Relaxed surfaces of C2PAl (I-42d)

Miller indices refer to the conventional cell with roughly a = 4.4 Å, c = 8.3 Å. A slab's termination, or an adsorbate's site, needn't be the most stable one. Unless it was free, the lattice is the bulk crystal's, which may come from another functional.

A (001) slab (12 Al, 24 C and 12 P atoms), relaxed in r2SCAN:
48
Lattice="4.4586 0 0 0 8.9171 0 0 0 26.5882" pbc="T T F"
C 0.446 3.94 7.228
C 4.005 4.966 7.226
P 2.24 0.007 7.971
Al 4.308 2.136 8.011
P 2.226 4.456 7.997
Al 0.143 6.768 8.006
C 1.219 1.102 9.061
C 3.052 3.27 9.075
C 1.404 5.648 9.072
C 3.248 7.812 9.06
P 2.137 2.201 10.141
Al 4.455 4.459 10.058
P 2.323 6.716 10.138
Al 0.005 8.915 10.151
C 3.304 1.295 11.184
C 1.064 3.176 11.176
C 3.387 5.744 11.182
C 1.166 7.62 11.193
P 4.419 2.236 12.236
Al 2.217 4.457 12.225
P 0.04 6.681 12.24
Al 2.242 0.002 12.259
C 0.933 1.128 13.282
C 3.493 3.344 13.294
C 0.933 5.559 13.306
C 3.561 7.802 13.294
P 0.04 0.007 14.348
Al 2.242 6.686 14.329
Al 2.217 2.231 14.364
P 4.419 4.452 14.352
C 3.387 0.944 15.406
C 1.064 3.512 15.412
C 3.304 5.393 15.404
C 1.166 7.985 15.396
P 2.137 4.487 16.448
Al 0.005 6.69 16.438
Al 4.455 2.229 16.53
P 2.323 8.889 16.45
C 1.404 1.039 17.516
C 3.052 3.418 17.513
C 1.219 5.585 17.528
C 3.248 7.793 17.528
P 2.226 2.232 18.591
Al 4.308 4.551 18.577
P 2.24 6.681 18.617
Al 0.143 8.837 18.582
C 4.005 1.721 19.362
C 0.446 2.748 19.36

A (001) slab (6 Al, 12 C and 6 P atoms), relaxed in r2SCAN with the first 8 atoms held:
24
Lattice="4.4586 0 0 0 4.4586 0 0 0 25.5325" pbc="T T F"
C 3.344 1.299 11.183
C 1.115 3.16 11.183
Al 0 0 12.238
P 2.229 2.229 12.238
C 1.299 1.115 13.294
C 3.16 3.344 13.294
P 2.229 0 14.35
Al 0 2.229 14.35
C 2.714 0.48 7.181
C 1.744 3.979 7.181
Al 2.229 2.229 7.922
P 0 0 7.979
C 0.878 1.165 9.055
C 3.581 3.293 9.055
Al 2.229 0 10.075
P 0 2.229 10.149
C 3.348 0.939 15.427
C 1.102 3.52 15.376
Al 2.218 2.289 16.452
P 0.029 4.439 16.459
C 0.952 1.107 17.529
C 3.5 3.359 17.506
Al 2.568 0.405 18.366
P 4.324 2.115 18.646

A (116) slab (18 Al, 36 C and 18 P atoms), relaxed in r2SCAN with the first 24 atoms held:
72
Lattice="6.3054 0 0 0 10.3579 0 0 0 24.5767" pbc="T T F"
Al 0 1.722 10.816
P 3.153 1.722 10.816
Al 1.576 6.9 10.816
P 4.729 6.9 10.816
C 0.13 3.71 11.084
C 1.446 8.889 11.084
C 3.023 3.473 11.19
C 4.859 8.651 11.19
P 1.576 4.022 12.101
Al 4.729 4.022 12.101
P 0 9.201 12.101
Al 3.153 9.201 12.101
C 3.283 0.831 12.369
C 4.599 6.01 12.369
C 6.175 0.594 12.476
C 1.706 5.773 12.476
Al 1.576 1.143 13.386
P 4.729 1.143 13.386
Al 0 6.322 13.386
P 3.153 6.322 13.386
C 1.446 3.131 13.655
C 0.13 8.31 13.655
C 4.859 2.894 13.761
C 3.023 8.073 13.761
Al 2.883 0.132 7.115
Al 4.999 5.311 7.115
P 0.446 0.189 7.167
C 3.368 1.955 7.166
P 1.13 5.368 7.167
C 4.514 7.134 7.166
C 6.185 1.762 7.344
C 1.697 6.941 7.344
Al 1.678 2.382 8.077
Al 6.204 7.561 8.077
P 4.699 2.253 8.211
P 3.183 7.432 8.211
C 1.465 4.29 8.548
C 0.111 9.469 8.548
C 4.851 4.017 8.599
C 3.031 9.196 8.599
Al 3.163 4.616 9.532
Al 4.719 9.795 9.532
P 6.297 4.599 9.562
P 1.585 9.778 9.562
C 4.611 1.417 9.823
C 3.27 6.596 9.823
C 1.706 1.192 9.866
C 6.175 6.371 9.866
P 0.009 3.442 14.687
Al 3.144 3.416 14.691
P 1.567 8.621 14.687
Al 4.738 8.595 14.691
C 4.679 0.242 14.87
C 3.203 5.421 14.87
C 6.121 5.174 15.131
C 1.761 10.353 15.131
P 3.3 0.502 15.957
Al 0.049 0.594 16.024
P 4.581 5.681 15.957
Al 1.527 5.773 16.024
C 3.144 2.183 16.343
C 0.237 2.594 16.304
C 4.738 7.362 16.343
C 1.339 7.773 16.304
Al 4.778 2.925 17.085
Al 3.104 8.104 17.085
C 2.502 4.534 17.26
C 3.888 4.612 17.277
C 5.38 9.713 17.26
C 3.994 9.791 17.277
P 1.764 2.821 17.375
P 6.117 8 17.375

A (110) slab (8 Al, 16 C and 8 P atoms), relaxed in r2SCAN:
32
Lattice="5.2698 0 0 -1.4976 5.0525 0 0 0 25.2145" pbc="T T F"
C -0.669 4.332 6.909
Al 2.545 0.077 7.235
C 2.86 1.993 7.26
P 4.395 2.751 7.359
C 0.213 1.948 8.493
P 1.908 2.516 8.64
Al 3.766 5.033 8.602
C 1.927 4.297 8.805
C 2.651 1.775 10.122
Al 4.521 2.492 10.254
P 1.142 5.036 10.252
C -0.57 4.497 10.354
C 2.067 4.501 11.691
Al 1.889 2.504 11.823
P 3.78 5.019 11.81
C 0.028 1.758 11.952
C -0.72 4.284 13.263
P 4.529 2.493 13.405
Al 1.141 5.03 13.391
C 2.815 1.975 13.524
C 0.179 1.97 14.861
P 1.891 2.51 14.963
Al 3.772 5.018 14.961
C 1.902 4.301 15.092
C 2.676 1.77 16.41
Al 4.515 2.507 16.612
P 1.159 5.042 16.574
C -0.536 4.474 16.722
P 5.144 0.225 17.856
Al 1.796 2.603 17.979
C 2.111 4.519 17.955
C 0.08 1.806 18.306

A (112) slab (10 Al, 20 C and 10 P atoms), relaxed in r2SCAN with the first 8 atoms held:
40
Lattice="5.2698 0 0 0 6.3054 0 0 0 24.7608" pbc="T T F"
C 2.616 1.706 12.013
C 5.25 6.175 12.013
C 5.095 3.283 12.221
C 2.46 4.599 12.221
Al 3.384 0 12.748
Al 0.749 1.576 12.748
P 3.384 3.153 12.748
P 0.749 4.729 12.748
C 3.992 3.144 6.956
C 1.357 4.738 6.956
P 2.316 3.349 7.265
P 4.951 4.533 7.265
Al 2.164 0.038 7.823
Al 4.799 1.538 7.823
C 1.513 1.974 7.857
C 4.148 5.907 7.857
C 1.836 2.813 9.351
C 4.471 5.068 9.351
C 1.754 0.051 9.784
C 4.389 1.525 9.784
Al 0.002 3.239 10.159
Al 2.637 4.642 10.159
P 0.049 0.059 10.259
P 2.684 1.517 10.259
C 3.367 3.019 14.548
C 0.732 4.862 14.548
C 3.224 0.12 14.736
C 0.589 1.456 14.736
P 1.513 0.004 15.259
P 4.148 1.572 15.259
Al 1.494 3.175 15.311
Al 4.129 4.707 15.311
C 4.136 1.697 17.07
C 1.501 6.184 17.07
C 1.332 3.278 17.33
C 3.967 4.604 17.33
Al 2.264 1.62 17.545
Al 4.899 6.261 17.545
P 4.871 3.139 17.998
P 2.236 4.742 17.998
